Relaxed structures from a DFT study of an adatom of F on free-standing monolayer GaTe

They can include metastable forms and reference structures, such as a clean host or a free molecule. Learned potentials proposed many of the starting structures, and made any amorphous part.

A slab (FGa72Te72, net moment 1 μB), relaxed in HSE06:
145
Lattice="24.5458 0 0 -12.2729 21.2573 0 0 0 21" pbc="T T F"
Te -4.105 9.48 7.947
Te 0.015 9.48 7.947
Te 0.046 2.353 8.023
Te 4.101 2.351 8.021
Te 8.186 2.356 8.003
Te 12.269 2.356 8.003
Te 16.354 2.351 8.021
Te 20.409 2.353 8.023
Te 2.078 5.899 7.973
Te 6.149 5.901 7.995
Te 10.228 5.902 8
Te 14.306 5.9 7.995
Te 18.377 5.899 7.972
Te -2.045 5.983 7.959
Te 4.104 9.456 7.987
Te 8.187 9.451 8.001
Te 12.268 9.451 8.001
Te 16.352 9.456 7.987
Te -6.145 13.002 7.993
Te -2.045 13.003 7.983
Te 2.055 13.002 7.993
Te 6.145 13.001 8.007
Te 10.228 13.001 8.015
Te 14.311 13.001 8.007
Te -8.19 16.54 8.02
Te -4.094 16.538 8.003
Te 0.003 16.538 8.003
Te 4.099 16.54 8.02
Te 8.187 16.548 8.035
Te 12.269 16.548 8.035
Te -10.231 20.079 8.019
Te -6.14 20.077 8.021
Te -2.045 20.074 8.007
Te 2.049 20.077 8.02
Te 6.14 20.079 8.018
Te 10.228 20.099 8.085
Ga -2.045 3.587 9.084
Ga 0.044 7.123 9.189
Ga 4.11 7.095 9.238
Ga 16.345 7.095 9.237
Ga 20.411 7.123 9.188
Ga -2.045 10.633 9.212
Ga 2.055 10.638 9.233
Ga 18.4 10.638 9.233
Ga -4.094 14.174 9.244
Ga 0.003 14.174 9.244
Ga 0.007 0.005 9.339
Ga 20.447 0.005 9.339
Ga 6.148 3.542 9.258
Ga 10.228 3.541 9.255
Ga 14.307 3.541 9.257
Ga 2.074 3.559 9.268
Ga 18.381 3.559 9.268
Ga 8.187 7.088 9.252
Ga 12.268 7.088 9.252
Ga 6.144 10.637 9.25
Ga 10.228 10.636 9.258
Ga 14.311 10.637 9.25
Ga 4.096 14.175 9.259
Ga 8.185 14.181 9.271
Ga 12.271 14.181 9.272
Ga 16.359 14.175 9.259
Ga -10.228 17.728 9.283
Ga -6.138 17.713 9.266
Ga -2.045 17.712 9.257
Ga 2.047 17.713 9.266
Ga 6.137 17.728 9.283
Ga 10.228 17.723 9.302
Ga -8.191 21.243 9.28
Ga 4.101 21.243 9.28
Ga -4.089 21.254 9.262
Ga -0.002 21.254 9.262
F 22.501 1.479 10.666
Ga 0.017 7.076 11.639
Ga 20.438 7.076 11.639
Ga 22.5 3.116 11.688
Ga 2.069 3.544 11.723
Ga 6.15 3.54 11.709
Ga 10.228 3.54 11.708
Ga 14.305 3.54 11.709
Ga 18.387 3.544 11.722
Ga 4.103 7.089 11.69
Ga 8.185 7.086 11.704
Ga 12.271 7.086 11.704
Ga 16.353 7.089 11.69
Ga -2.045 10.617 11.665
Ga 2.041 10.614 11.686
Ga 6.14 10.63 11.703
Ga 10.228 10.631 11.71
Ga 14.316 10.63 11.703
Ga 18.414 10.614 11.686
Ga -4.09 14.162 11.697
Ga 0 14.162 11.697
Ga 4.086 14.158 11.711
Ga 8.182 14.172 11.724
Ga 12.274 14.172 11.724
Ga 16.369 14.158 11.711
Ga -10.216 17.709 11.738
Ga -6.133 17.705 11.718
Ga -2.045 17.706 11.71
Ga 2.042 17.705 11.718
Ga 6.126 17.709 11.738
Ga -8.185 21.238 11.736
Ga 4.095 21.238 11.735
Ga -4.086 21.251 11.714
Ga -0.005 21.251 11.714
Ga 10.228 17.714 11.754
Ga -12.244 21.242 11.785
Ga 8.153 21.242 11.785
Te -2.045 5.783 12.693
Te 2.047 5.922 12.935
Te 18.408 5.922 12.934
Te -4.076 9.419 12.92
Te -0.014 9.419 12.92
Te 4.089 9.446 12.944
Te 16.366 9.446 12.944
Te -6.126 12.968 12.949
Te -2.045 12.967 12.936
Te 2.035 12.968 12.949
Te 4.112 2.361 12.967
Te 8.189 2.359 12.965
Te 12.266 2.359 12.965
Te 16.343 2.361 12.967
Te 6.138 5.906 12.954
Te 10.228 5.904 12.958
Te 14.318 5.906 12.954
Te 8.181 9.446 12.958
Te 12.274 9.446 12.958
Te 6.133 12.983 12.965
Te 10.228 12.986 12.971
Te 14.322 12.983 12.966
Te -8.168 16.51 12.972
Te -4.085 16.517 12.961
Te -0.005 16.517 12.961
Te 4.077 16.51 12.971
Te 8.174 16.524 12.988
Te 12.281 16.524 12.989
Te -10.187 20.039 13.032
Te 6.096 20.039 13.032
Te -6.123 20.068 12.971
Te -2.045 20.066 12.966
Te 2.032 20.068 12.971
Te 10.227 20.069 13.012
Te 0.088 2.346 13.053
Te 20.367 2.346 13.053

A slab (FGa72Te72, charge +1), relaxed in HSE06:
145
Lattice="24.5458 0 0 -12.2729 21.2573 0 0 0 21" pbc="T T F"
Te 4.113 2.374 6.891
Te 8.19 2.367 6.884
Te 12.274 2.363 6.88
Te 16.357 2.367 6.884
Te 20.434 2.374 6.891
Te 0.001 2.514 6.889
Te -2.052 5.907 6.913
Te 2.053 5.907 6.913
Te 6.145 5.909 6.884
Te 10.231 5.907 6.879
Te 14.316 5.907 6.879
Te 18.402 5.909 6.884
Te 0.001 9.444 6.885
Te 8.183 9.447 6.881
Te 12.274 9.444 6.879
Te 16.364 9.447 6.881
Te -4.091 9.452 6.877
Te 4.092 9.452 6.877
Te -6.133 12.988 6.877
Te -2.045 12.99 6.884
Te 2.046 12.99 6.883
Te 6.134 12.988 6.877
Te 10.229 12.981 6.884
Te 14.319 12.981 6.884
Te -8.183 16.526 6.913
Te -4.094 16.535 6.885
Te 0.001 16.533 6.883
Te 4.095 16.535 6.885
Te 8.184 16.526 6.912
Te 12.274 16.509 6.891
Te -10.095 20 6.889
Te 10.096 20 6.888
Te -6.131 20.081 6.913
Te -2.041 20.075 6.877
Te 2.042 20.075 6.877
Te 6.132 20.081 6.912
Ga 0.001 0 7.313
Ga 8.212 0.011 8.145
Ga 12.274 0.003 8.136
Ga 16.335 0.011 8.145
Ga 10.238 3.551 8.139
Ga 14.309 3.551 8.139
Ga 4.116 7.106 8.145
Ga 8.195 7.09 8.139
Ga 12.273 7.086 8.138
Ga 16.352 7.09 8.139
Ga 20.431 7.105 8.145
Ga -2.047 10.63 8.139
Ga 2.048 10.63 8.139
Ga 6.139 10.627 8.136
Ga 10.23 10.616 8.139
Ga 14.317 10.616 8.139
Ga 18.408 10.627 8.136
Ga 8.178 14.14 8.145
Ga 16.369 14.14 8.145
Ga -4.09 14.169 8.139
Ga 0.001 14.171 8.138
Ga 4.091 14.169 8.139
Ga -2.043 17.715 8.139
Ga 2.044 17.715 8.139
Ga 4.167 0.061 8.198
Ga 20.38 0.061 8.198
Ga 2.137 3.577 8.199
Ga 6.173 3.563 8.153
Ga 18.374 3.563 8.153
Ga 22.41 3.577 8.198
Ga 0.001 7.1 8.16
Ga 12.274 14.13 8.153
Ga 10.243 17.618 8.198
Ga 14.304 17.618 8.198
Ga -6.123 17.707 8.16
Ga 6.125 17.707 8.159
Ga 8.21 0.006 10.595
Ga 12.274 0.001 10.589
Ga 16.338 0.006 10.595
Ga 6.16 3.556 10.608
Ga 10.236 3.55 10.592
Ga 14.311 3.55 10.592
Ga 18.387 3.556 10.608
Ga 0.001 7.098 10.609
Ga 4.111 7.106 10.596
Ga 8.193 7.089 10.592
Ga 12.274 7.086 10.591
Ga 16.354 7.089 10.592
Ga 20.436 7.106 10.596
Ga -6.137 10.628 10.589
Ga -2.046 10.631 10.593
Ga 2.048 10.631 10.593
Ga 6.139 10.628 10.589
Ga 10.23 10.618 10.592
Ga 14.317 10.618 10.592
Ga 8.175 14.145 10.595
Ga 12.273 14.145 10.608
Ga 16.372 14.145 10.595
Ga -4.089 14.169 10.593
Ga 0.001 14.171 10.59
Ga 4.091 14.169 10.593
Ga -6.125 17.708 10.609
Ga -2.042 17.714 10.592
Ga 2.043 17.715 10.592
Ga 6.126 17.708 10.609
Ga 4.115 0.03 10.651
Ga 20.432 0.029 10.65
Ga 2.084 3.548 10.651
Ga 22.463 3.548 10.65
Ga 10.242 17.679 10.65
Ga 14.305 17.679 10.65
Te 12.274 2.361 11.845
Te -2.064 5.931 11.849
Te 2.065 5.931 11.849
Te 10.232 5.907 11.849
Te 14.315 5.907 11.849
Te 8.182 9.448 11.846
Te 12.274 9.443 11.849
Te 16.365 9.448 11.845
Te -2.044 12.991 11.844
Te 2.045 12.991 11.844
Te -8.168 16.504 11.849
Te 0.001 16.532 11.844
Te 8.17 16.504 11.848
Te -6.104 20.08 11.849
Te 6.105 20.08 11.849
Te 4.12 2.378 11.896
Te 8.196 2.365 11.852
Te 16.351 2.365 11.852
Te 20.428 2.378 11.896
Te 6.146 5.915 11.853
Te 18.401 5.915 11.852
Te -4.094 9.457 11.85
Te 0.001 9.456 11.854
Te 4.095 9.457 11.85
Te -6.129 12.982 11.85
Te 6.131 12.983 11.85
Te 10.224 12.978 11.852
Te 14.323 12.978 11.852
Te -4.082 16.529 11.854
Te 4.084 16.529 11.853
Te 12.273 16.501 11.896
Te -2.034 20.075 11.85
Te 2.036 20.075 11.85
Te 0.001 2.607 12.023
Te -10.014 19.954 12.023
Te 10.015 19.953 12.023
Ga 0 0 12.35
F 0 0 14.123

A slab (FGa72Te72, charge +1), relaxed in HSE06:
145
Lattice="24.5458 0 0 -12.2729 21.2573 0 0 0 21" pbc="T T F"
Te 10.072 19.987 6.875
Te 8.095 16.424 6.98
Te 5.997 20.056 6.981
Te 20.465 2.475 7.115
Te 4.027 16.497 7.122
Te 12.376 16.487 7.115
Te 12.24 2.366 7.229
Te 16.339 2.385 7.175
Te 14.308 5.913 7.222
Te 18.403 5.933 7.222
Te 8.168 9.417 7.229
Te 12.275 9.435 7.222
Te 16.366 9.449 7.234
Te 6.105 12.931 7.177
Te 2.015 12.957 7.217
Te 10.235 12.959 7.175
Te 14.339 12.971 7.222
Te -0.044 16.525 7.217
Te 1.978 20.079 7.177
Te 8.141 2.359 7.303
Te -2.031 5.888 7.31
Te 6.113 5.872 7.303
Te 10.209 5.895 7.252
Te -4.087 9.447 7.251
Te -0.006 9.414 7.279
Te 4.063 9.396 7.26
Te -6.136 12.995 7.251
Te -2.062 12.982 7.252
Te -4.124 16.546 7.279
Te -8.19 16.555 7.31
Te -2.104 20.078 7.26
Te 4.048 2.337 7.402
Te 2.012 5.816 7.373
Te -6.23 20.093 7.373
Te -0.041 2.262 7.52
Te -10.334 20.091 7.519
Ga 20.32 0.015 8.111
Ga 10.172 17.591 8.112
Ga 6.107 17.698 8.272
Ga 16.32 0 8.379
Ga 18.388 3.556 8.428
Ga 8.159 14.135 8.378
Ga 12.273 14.147 8.428
Ga 4.074 14.152 8.423
Ga 2.02 17.71 8.423
Ga 11.922 21.055 8.407
Ga 12.237 0.004 8.479
Ga 10.215 3.543 8.518
Ga 14.297 3.55 8.462
Ga 8.175 7.075 8.518
Ga 12.264 7.081 8.489
Ga 16.351 7.091 8.485
Ga 20.441 7.093 8.508
Ga -2.049 10.624 8.516
Ga 2.037 10.615 8.511
Ga 6.122 10.596 8.479
Ga 10.222 10.607 8.462
Ga 14.316 10.615 8.485
Ga 18.406 10.627 8.499
Ga -4.097 14.172 8.516
Ga -0.009 14.166 8.483
Ga 16.363 14.157 8.508
Ga -2.061 17.715 8.511
Ga 8.155 0.005 8.559
Ga 6.128 3.539 8.599
Ga 22.438 3.554 8.588
Ga -0.006 7.083 8.581
Ga 4.081 7.061 8.559
Ga -6.143 17.711 8.581
Ga 14.297 17.656 8.588
Ga 4.058 0.024 8.716
Ga 2.05 3.503 8.717
Ga 20.373 0.139 10.559
Ga 10.306 17.575 10.559
Ga 6.158 17.727 10.725
Ga 16.412 0.003 10.835
Ga 8.208 14.213 10.834
Te 10.73 20.367 10.776
Ga 12.305 0.004 10.931
Ga 14.319 3.545 10.914
Ga 18.406 3.55 10.886
Ga 12.275 7.088 10.943
Ga 16.357 7.086 10.938
Ga 10.229 10.629 10.914
Ga 14.314 10.623 10.938
Ga 6.156 10.655 10.931
Ga 0.013 14.179 10.936
Ga 4.106 14.187 10.874
Ga 12.277 14.165 10.886
Ga 2.066 17.72 10.874
Ga 8.226 0.005 11.01
Ga 10.243 3.549 10.971
Ga 22.483 3.562 11.046
Ga -4.103 7.104 10.96
Ga 0.004 7.105 11.031
Ga 4.117 7.122 11.01
Ga 8.195 7.097 10.971
Ga -6.137 10.629 10.952
Ga -2.042 10.636 10.97
Ga 2.055 10.645 10.964
Ga -8.172 14.153 10.959
Ga -4.084 14.171 10.97
Ga -6.118 17.709 11.031
Ga -2.026 17.715 10.964
Ga 14.326 17.691 11.047
Ga 6.166 3.56 11.053
Ga 4.143 0.035 11.165
Ga 2.102 3.571 11.165
Te 8.252 16.66 11.991
Te 6.281 20.074 11.99
Te 16.384 2.339 12.127
Te 20.432 2.268 12.135
Te 10.217 13.02 12.127
Te 6.176 13.057 12.129
Te 4.163 16.575 12.076
Te 12.18 16.561 12.135
Te 2.122 20.078 12.129
Te 12.302 2.358 12.196
Te 10.243 5.914 12.217
Te 14.322 5.896 12.189
Te 18.405 5.883 12.183
Te 16.36 9.446 12.198
Te -4.097 9.456 12.218
Te 0.007 9.482 12.244
Te 4.119 9.503 12.224
Te 8.193 9.476 12.196
Te 12.267 9.456 12.189
Te -6.132 12.982 12.218
Te -2.027 13.002 12.211
Te 2.079 13.026 12.179
Te 14.297 12.999 12.183
Te -4.058 16.523 12.244
Te 0.048 16.545 12.179
Te -1.984 20.074 12.224
Te 8.224 2.367 12.266
Te -2.077 5.936 12.262
Te 6.162 5.939 12.266
Te 2.077 5.981 12.307
Te -8.17 16.491 12.262
Te -6.055 20.066 12.307
Te 4.149 2.396 12.399
Ga 0.082 0.048 12.633
Te 0.006 2.66 12.563
Te -9.967 19.933 12.563
F 11.543 20.836 14.125

A slab (FGa72Te72, net moment 1 μB), relaxed in HSE06:
145
Lattice="24.5458 0 0 -12.2729 21.2573 0 0 0 21" pbc="T T F"
Te 4.089 2.361 6.919
Te 8.181 2.364 6.899
Te 12.273 2.362 6.894
Te 16.366 2.364 6.899
Te 20.457 2.361 6.918
Te -2.048 5.902 6.916
Te 2.049 5.902 6.917
Te 6.138 5.902 6.899
Te 10.229 5.905 6.893
Te 14.318 5.905 6.893
Te 18.408 5.902 6.899
Te -4.091 9.449 6.891
Te 0 9.445 6.897
Te 4.091 9.449 6.891
Te 8.183 9.447 6.894
Te 12.273 9.447 6.893
Te 16.364 9.447 6.894
Te -6.135 12.99 6.891
Te -2.045 12.99 6.895
Te 2.046 12.99 6.895
Te 6.136 12.99 6.891
Te 10.231 12.99 6.899
Te 14.316 12.99 6.899
Te -8.185 16.532 6.917
Te -4.093 16.535 6.898
Te 0 16.534 6.896
Te 4.094 16.535 6.897
Te 8.186 16.532 6.917
Te 12.273 16.536 6.919
Te -6.137 20.08 6.917
Te -2.044 20.075 6.891
Te 2.045 20.075 6.891
Te 6.138 20.08 6.916
Te 0.001 2.376 6.951
Te -10.215 20.069 6.951
Te 10.216 20.069 6.951
Ga 12.273 -0.001 8.144
Ga 10.229 3.545 8.148
Ga 14.317 3.545 8.147
Ga 8.185 7.086 8.148
Ga 12.273 7.086 8.146
Ga 16.362 7.086 8.147
Ga -6.136 10.629 8.145
Ga -2.046 10.628 8.148
Ga 2.047 10.628 8.148
Ga 6.137 10.629 8.145
Ga 10.229 10.626 8.148
Ga 14.318 10.626 8.148
Ga -4.091 14.171 8.148
Ga 0 14.171 8.147
Ga 4.092 14.171 8.148
Ga -2.045 17.715 8.148
Ga 2.046 17.715 8.148
Ga 0.001 0 8.245
Ga 4.1 0.003 8.177
Ga 8.193 0.003 8.151
Ga 16.354 0.003 8.15
Ga 20.447 0.003 8.176
Ga 2.053 3.548 8.177
Ga 6.14 3.545 8.159
Ga 18.406 3.545 8.159
Ga 22.494 3.548 8.176
Ga 0 7.089 8.16
Ga 4.1 7.093 8.151
Ga 20.447 7.093 8.15
Ga 8.18 14.161 8.151
Ga 12.273 14.167 8.159
Ga 16.367 14.16 8.151
Ga -6.133 17.712 8.161
Ga 6.134 17.712 8.16
Ga 10.227 17.705 8.177
Ga 14.32 17.705 8.177
Ga 4.108 0.025 10.629
Ga 8.199 0.001 10.602
Ga 12.273 -0.001 10.597
Ga 16.348 0.001 10.601
Ga 20.439 0.025 10.628
Ga 2.076 3.545 10.628
Ga 6.146 3.548 10.613
Ga 10.231 3.545 10.6
Ga 14.316 3.545 10.6
Ga 18.401 3.548 10.612
Ga 22.47 3.545 10.628
Ga -4.1 7.099 10.601
Ga 0 7.09 10.611
Ga 4.101 7.099 10.601
Ga 8.186 7.087 10.6
Ga 12.273 7.086 10.598
Ga 16.361 7.087 10.6
Ga -6.135 10.629 10.597
Ga -2.046 10.629 10.601
Ga 2.046 10.629 10.601
Ga 6.136 10.629 10.597
Ga 10.229 10.625 10.6
Ga 14.318 10.625 10.6
Ga -8.175 14.156 10.602
Ga -4.09 14.171 10.601
Ga 0 14.171 10.599
Ga 4.091 14.171 10.601
Ga 8.175 14.156 10.601
Ga 12.273 14.161 10.613
Ga -6.132 17.712 10.612
Ga -2.044 17.714 10.601
Ga 2.045 17.714 10.601
Ga 6.133 17.712 10.611
Ga 10.241 17.687 10.628
Ga 14.305 17.687 10.629
Te 4.109 2.372 11.893
Te 8.191 2.363 11.858
Te 12.273 2.361 11.85
Te 16.355 2.363 11.857
Te 20.437 2.372 11.892
Te -2.061 5.926 11.856
Te 2.062 5.926 11.856
Te 6.142 5.912 11.857
Te 10.23 5.906 11.852
Te 14.317 5.906 11.852
Te 18.404 5.912 11.857
Te 8.182 9.448 11.85
Te 12.273 9.445 11.853
Te 16.365 9.448 11.85
Te -4.094 9.455 11.855
Te 0 9.453 11.857
Te 4.095 9.456 11.855
Te -6.131 12.983 11.856
Te -2.044 12.991 11.851
Te 2.045 12.991 11.851
Te 6.132 12.984 11.855
Te 10.224 12.982 11.857
Te 14.323 12.982 11.858
Te -8.171 16.509 11.856
Te -4.085 16.53 11.857
Te 0.001 16.532 11.851
Te 4.086 16.53 11.857
Te 8.172 16.509 11.856
Te 12.273 16.513 11.893
Te -6.109 20.08 11.856
Te -2.036 20.075 11.856
Te 2.037 20.075 11.855
Te 6.11 20.08 11.856
Te 0 2.609 12.029
Te -10.013 19.952 12.03
Te 10.013 19.952 12.029
Ga 0 0 12.326
F 0 0 14.109

A slab (FGa72Te72, net moment 1 μB), relaxed in HSE06:
145
Lattice="24.5458 0 0 -12.2729 21.2573 0 0 0 21" pbc="T T F"
Te 8.127 16.47 6.816
Te 10.156 20.035 6.828
Te 6.054 20.06 6.816
Te 16.353 2.368 6.934
Te 20.463 2.418 6.895
Te 18.4 5.917 6.947
Te 2.028 12.973 6.948
Te 6.119 12.958 6.931
Te 10.227 12.978 6.934
Te 14.325 12.977 6.947
Te -0.024 16.527 6.948
Te 4.056 16.513 6.908
Te 12.326 16.512 6.895
Te 2.009 20.077 6.931
Te 4.064 2.347 7.046
Te -0.013 2.352 7.012
Te 8.161 2.36 6.986
Te 12.255 2.361 6.955
Te -2.048 5.896 7.002
Te 2.037 5.87 7.024
Te 6.124 5.888 6.986
Te 10.216 5.899 6.966
Te 14.31 5.906 6.951
Te -4.093 9.449 6.959
Te -0.006 9.433 6.973
Te 4.077 9.427 6.964
Te 8.172 9.432 6.955
Te 12.27 9.44 6.951
Te 16.362 9.447 6.956
Te -6.137 12.988 6.959
Te -2.056 12.984 6.965
Te -8.191 16.536 7.002
Te -4.106 16.535 6.973
Te -10.242 20.07 7.012
Te -6.17 20.086 7.024
Te -2.07 20.074 6.964
Ga 10.187 17.649 8.018
Ga 8.105 21.255 8.018
Ga 6.127 17.709 8.097
Ga 8.173 0 8.238
Ga 12.252 -0.001 8.205
Ga -2.037 3.525 8.238
Ga 10.216 3.54 8.222
Ga 14.308 3.542 8.196
Ga 18.408 3.546 8.177
Ga -0.005 7.083 8.245
Ga 4.087 7.078 8.238
Ga 8.174 7.078 8.222
Ga 12.266 7.082 8.209
Ga 16.356 7.086 8.205
Ga 20.442 7.091 8.214
Ga -2.05 10.623 8.22
Ga 2.038 10.619 8.218
Ga 6.125 10.611 8.205
Ga 10.222 10.62 8.196
Ga 14.314 10.622 8.205
Ga 18.407 10.627 8.211
Ga -4.098 14.17 8.22
Ga -0.007 14.167 8.206
Ga 4.08 14.158 8.177
Ga 8.164 14.161 8.157
Ga 12.275 14.169 8.177
Ga 16.362 14.158 8.214
Ga -10.239 17.73 8.238
Ga -6.141 17.712 8.245
Ga -2.057 17.713 8.217
Ga 2.029 17.711 8.177
Ga 4.073 21.247 8.157
Ga 2.006 3.512 8.29
Ga 6.125 3.536 8.257
Ga -8.228 21.238 8.29
Ga 12.141 21.181 8.335
Ga 20.349 0.094 10.473
Ga 10.256 17.576 10.473
Ga 14.316 3.54 10.648
Ga 18.404 3.552 10.632
Ga 10.224 10.628 10.648
Ga 4.093 14.174 10.629
Ga 8.185 14.192 10.613
Ga 12.279 14.163 10.632
Ga 2.049 17.715 10.629
Ga 6.149 17.721 10.554
Ga 4.11 21.249 10.613
Ga 4.093 0.016 10.747
Ga 8.205 0.001 10.688
Ga 12.282 -0.002 10.657
Ga 2.061 3.537 10.748
Ga 10.23 3.543 10.675
Ga 22.496 3.525 10.701
Ga 6.149 3.55 10.709
Ga -0.001 7.09 10.695
Ga 4.103 7.105 10.688
Ga 8.183 7.088 10.675
Ga 12.27 7.084 10.661
Ga 16.357 7.085 10.657
Ga 20.441 7.096 10.663
Ga -6.138 10.628 10.664
Ga -2.047 10.628 10.673
Ga 2.046 10.631 10.671
Ga 6.14 10.637 10.657
Ga 14.314 10.623 10.657
Ga -4.092 14.17 10.673
Ga 0.002 14.172 10.658
Ga 16.367 14.154 10.663
Ga -6.132 17.711 10.695
Ga -2.043 17.713 10.671
Ga 14.301 17.719 10.701
Te 10.489 20.227 10.914
Te 4.121 16.551 11.85
Te 8.197 16.582 11.839
Te 6.186 20.065 11.839
Te 16.371 2.348 11.877
Te 20.432 2.329 11.895
Te 8.199 2.362 11.947
Te 12.283 2.358 11.913
Te -2.07 5.914 11.923
Te 2.063 5.936 11.947
Te 6.145 5.919 11.947
Te 10.232 5.907 11.923
Te 14.317 5.898 11.909
Te 18.4 5.898 11.908
Te 12.267 9.449 11.909
Te 16.359 9.445 11.912
Te -4.098 9.451 11.924
Te -0.001 9.459 11.935
Te 4.1 9.472 11.929
Te 8.184 9.458 11.913
Te -6.137 12.983 11.924
Te -2.041 12.993 11.918
Te 2.056 13.003 11.905
Te 6.149 13.016 11.883
Te 10.219 13.003 11.877
Te 14.308 12.987 11.908
Te -8.186 16.508 11.923
Te -4.081 16.527 11.935
Te 0.017 16.536 11.905
Te 12.234 16.53 11.895
Te -6.101 20.076 11.947
Te -2.02 20.072 11.929
Te 2.073 20.074 11.883
Te 4.113 2.374 11.995
Te 0.003 2.631 12.212
Te -9.992 19.944 12.213
Ga 0.023 0.013 12.483
F 11.885 21.033 14.184

A slab (FGa72Te72, charge -1), relaxed in HSE06:
145
Lattice="24.5458 0 0 -12.2729 21.2573 0 0 0 21" pbc="T T F"
Te 0.001 2.296 6.942
Te 4.074 2.352 6.949
Te 8.175 2.363 6.919
Te 12.274 2.362 6.918
Te 16.372 2.363 6.919
Te 20.473 2.351 6.949
Te -2.047 5.894 6.936
Te 2.049 5.894 6.936
Te 6.134 5.898 6.919
Te 10.227 5.904 6.917
Te 14.32 5.904 6.917
Te 18.413 5.898 6.919
Te -4.09 9.449 6.911
Te 0.001 9.446 6.915
Te 4.091 9.449 6.911
Te 8.182 9.448 6.918
Te 12.274 9.449 6.917
Te 16.365 9.448 6.918
Te -6.134 12.99 6.911
Te -2.045 12.99 6.917
Te 2.046 12.99 6.917
Te 6.136 12.99 6.91
Te 10.233 12.997 6.919
Te 14.315 12.997 6.919
Te -8.191 16.537 6.936
Te -4.091 16.534 6.915
Te 0.001 16.533 6.916
Te 4.092 16.534 6.915
Te 8.193 16.537 6.936
Te 12.274 16.554 6.949
Te -10.284 20.11 6.944
Te -6.143 20.083 6.936
Te -2.044 20.075 6.91
Te 2.045 20.075 6.91
Te 6.144 20.083 6.936
Te 10.285 20.109 6.942
Ga -1.975 3.503 8.16
Ga 1.977 3.503 8.16
Ga 6.117 3.531 8.173
Ga 10.222 3.539 8.165
Ga 14.326 3.539 8.165
Ga 18.43 3.531 8.174
Ga -4.085 7.085 8.165
Ga 0.001 7.078 8.167
Ga 4.087 7.085 8.164
Ga 8.176 7.082 8.165
Ga 12.274 7.086 8.165
Ga 16.371 7.082 8.166
Ga -6.131 10.631 8.162
Ga -2.044 10.625 8.164
Ga 2.045 10.625 8.164
Ga 6.133 10.631 8.162
Ga 10.228 10.636 8.165
Ga 14.319 10.636 8.166
Ga -8.179 14.176 8.164
Ga -4.093 14.174 8.164
Ga 0.001 14.171 8.165
Ga 4.094 14.174 8.164
Ga 8.18 14.176 8.164
Ga 12.274 14.195 8.173
Ga -6.142 17.718 8.167
Ga -2.048 17.715 8.164
Ga 2.049 17.715 8.164
Ga 6.143 17.718 8.167
Ga -10.226 17.794 8.16
Ga 10.228 17.795 8.16
Ga -8.25 21.217 8.16
Ga 8.251 21.216 8.16
Ga -4.093 21.253 8.164
Ga 0.001 21.252 8.162
Ga 4.095 21.253 8.164
Ga -0.001 0.001 8.809
Ga 4.08 0.008 10.617
Ga 8.193 -0.001 10.613
Ga 16.354 -0.001 10.613
Ga 20.468 0.007 10.617
Ga 2.048 3.528 10.617
Ga 6.133 3.54 10.625
Ga 10.225 3.541 10.618
Ga 14.323 3.541 10.618
Ga 18.415 3.54 10.625
Ga 22.499 3.528 10.617
Ga -4.095 7.094 10.614
Ga 0.001 7.084 10.618
Ga 4.096 7.095 10.614
Ga 8.179 7.084 10.618
Ga 12.274 7.086 10.617
Ga 16.368 7.084 10.618
Ga -6.132 10.631 10.615
Ga -2.044 10.626 10.617
Ga 2.045 10.626 10.617
Ga 6.133 10.631 10.615
Ga 10.228 10.633 10.618
Ga 14.319 10.633 10.618
Ga -8.176 14.163 10.613
Ga -4.091 14.173 10.617
Ga 0.001 14.171 10.617
Ga 4.093 14.173 10.617
Ga 8.177 14.163 10.613
Ga 12.274 14.178 10.624
Ga -6.137 17.715 10.618
Ga -2.047 17.714 10.617
Ga 2.048 17.714 10.617
Ga 6.138 17.715 10.618
Ga 10.241 17.721 10.617
Ga 14.306 17.721 10.617
Ga 0.001 21.252 10.615
Te 4.094 2.363 11.886
Te 8.186 2.36 11.872
Te 12.274 2.36 11.864
Te 16.361 2.361 11.872
Te 20.453 2.363 11.885
Te -2.059 5.917 11.86
Te 2.06 5.917 11.86
Te 6.138 5.908 11.872
Te 10.229 5.905 11.867
Te 14.318 5.905 11.867
Te 18.409 5.908 11.873
Te 8.181 9.449 11.864
Te 12.274 9.447 11.867
Te 16.366 9.449 11.864
Te -4.092 9.453 11.871
Te 0.001 9.45 11.871
Te 4.093 9.454 11.871
Te -6.132 12.986 11.871
Te -2.044 12.991 11.866
Te 2.046 12.991 11.866
Te 6.133 12.986 11.871
Te 10.225 12.989 11.872
Te 14.322 12.989 11.872
Te -8.177 16.515 11.86
Te -4.088 16.532 11.87
Te 0.001 16.533 11.866
Te 4.089 16.532 11.871
Te 8.178 16.515 11.859
Te 12.273 16.532 11.885
Te -6.117 20.082 11.86
Te -2.039 20.075 11.871
Te 2.04 20.075 11.871
Te 6.119 20.082 11.859
Te 0.001 2.623 12.086
Te -10.001 19.947 12.087
Te 10.002 19.946 12.088
Ga 0 0 12.291
F 0 0.002 14.09
